Relaxed surfaces of La3O4 (R-3m)

Miller indices refer to the conventional cell with roughly a = 3.9 Å, c = 26.7 Å. A slab's termination, or an adsorbate's site, needn't be the most stable one. Unless it was free, the lattice is the bulk crystal's, which may come from another functional.

A (0001) slab (6 La and 8 O atoms), relaxed in r2SCAN with the first 7 atoms held:
14
Lattice="3.8396 0 0 -1.9198 3.3252 0 0 0 32.5106" pbc="T T F"
La 0 0 12.232
O 1.92 1.108 12.95
O 0 0 14.729
La 1.92 1.108 15.447
O 0 2.217 17.064
La 0 0 18.461
O 1.92 1.108 19.859
O 0 0 8.449
La 1.92 1.108 9.12
O 0 2.217 10.684
La 0 2.217 21.375
O 0 0 22.242
O 0 2.217 24.058
La 0 0 24.601

A (01-15) slab (12 La and 16 O atoms), relaxed in r2SCAN with the first 12 atoms held:
28
Lattice="3.8396 0 0 1.9198 10.7776 0 0 0 26.0611" pbc="T T F"
La 3.84 0.306 11.253
O 3.84 9.127 11.373
La 1.92 7.358 11.605
O 3.84 5.589 11.836
La 1.92 3.633 11.956
O 3.84 2.447 12.537
O 1.92 10.559 13.524
La 3.84 9.373 14.105
O 1.92 7.417 14.225
La 3.84 5.648 14.456
O 1.92 3.879 14.688
La 3.84 1.923 14.808
O 3.84 3.275 7.827
La 1.92 2.182 8.353
O 1.92 10.446 8.836
La 3.84 8.978 8.875
La 3.84 5.362 9.059
O 1.92 7.289 9.189
O 1.92 4.226 9.643
O 1.92 1.54 10.56
O 1.92 0.688 15.501
O 3.84 8.78 16.418
O 3.84 5.717 16.872
La 1.92 7.644 17.002
O 3.84 2.56 17.225
La 1.92 4.028 17.186
La 1.92 0.047 17.708
O 1.92 9.731 18.234

A (0 1 -1 11) slab (18 La and 24 O atoms), relaxed in r2SCAN with the first 16 atoms held:
42
Lattice="3.8396 0 0 1.9198 15.3003 0 0 0 29.1812" pbc="T T F"
La 1.92 6.753 12.282
O 3.84 8.48 12.726
La 3.84 0.515 13.228
O 3.84 11.657 13.247
La 1.92 10.34 13.345
O 3.84 14.499 13.326
O 1.92 2.375 13.847
La 3.84 4.103 14.291
O 1.92 5.831 14.735
La 3.84 13.166 15.237
O 1.92 9.008 15.256
O 1.92 11.849 15.335
La 3.84 7.691 15.354
O 1.92 15.026 15.856
La 1.92 1.453 16.3
O 3.84 3.181 16.744
O 3.84 10.738 8.327
La 1.92 12.081 8.381
O 3.84 13.66 8.938
La 3.84 0.553 9.347
O 1.92 1.821 9.288
La 3.84 9.342 10.165
O 1.92 8.062 10.358
O 1.92 11.235 10.671
La 1.92 3.228 11.228
O 1.92 14.435 11.193
O 3.84 1.944 11.342
La 3.84 13.092 11.357
O 3.84 4.987 11.937
La 1.92 4.921 17.315
O 3.84 6.359 17.33
La 1.92 10.64 17.272
O 3.84 9.251 17.531
O 3.84 12.614 17.614
La 1.92 14.272 18.139
O 1.92 0.512 18.721
La 3.84 2.216 19.254
O 1.92 3.579 19.255
La 3.84 7.692 19.258
O 1.92 6.416 19.606
O 3.84 3.498 21.333
La 1.92 4.693 21.285
